Relaxed structures: I41md TaP(001) on I41md NbP(001)

1 cell of TaP(001) on 1 of NbP(001), with [100] along [010]; the film is strained by +0.5% and +0.5% in the plane and −0.3% along its normal. The learned potential PET-MAD placed the film on the substrate, for up to three pairs of terminations. DFT then relaxed up to 6 Å on each side of the interface, with the rest of the substrate held and the rest of the film rigid, and the same atoms of each slab alone.

The interface (5 Nb, 10 P and 5 Ta atoms), relaxed in r2SCAN+rVV10:
20
Lattice="3.3343 0 0 0 3.3343 0 0 0 40.32" pbc="T T F"
P 1.668 1.659 7.089
Nb 0.003 3.326 7.972
P 0.002 1.66 9.908
Nb 1.668 3.328 10.874
P 0 0 12.764
Nb 1.667 1.667 13.707
P 1.667 0 15.614
Nb 0 1.667 16.568
P 1.667 1.668 18.466
Nb 0 0 19.355
Ta 1.667 1.668 21.203
P 0 0.001 22.087
Ta 0 1.668 23.965
P 1.667 0.001 24.911
Ta 0 0 26.801
P 1.668 1.668 27.738
Ta 1.674 3.334 29.609
P 0.007 1.666 30.568
Ta 1.677 1.658 32.506
P 0.007 3.326 33.408

The slab of I41md NbP(001) alone (5 Nb and 5 P atoms), relaxed in r2SCAN+rVV10:
10
Lattice="3.3343 0 0 0 3.3343 0 0 0 25.6" pbc="T T F"
P 1.668 1.659 6.746
Nb 0.003 3.326 7.629
P 0.002 1.66 9.566
Nb 1.668 3.328 10.531
P 0 0 12.421
Nb 1.667 1.667 13.364
P 1.667 0 15.267
Nb 0 1.667 16.227
P 1.667 1.668 18.139
Nb 0 0 18.953

The strained slab of I41md TaP(001) alone (5 P and 5 Ta atoms), relaxed in r2SCAN+rVV10:
10
Lattice="3.3343 0 0 0 3.3343 0 0 0 25.6" pbc="T T F"
Ta 1.672 1.667 6.652
P 0.004 0 7.458
Ta 0.004 1.667 9.357
P 1.671 0 10.308
Ta 0.004 0 12.195
P 1.673 1.667 13.132
Ta 1.679 3.333 15.003
P 0.011 1.665 15.962
Ta 1.682 1.657 17.9
P 0.012 3.326 18.802
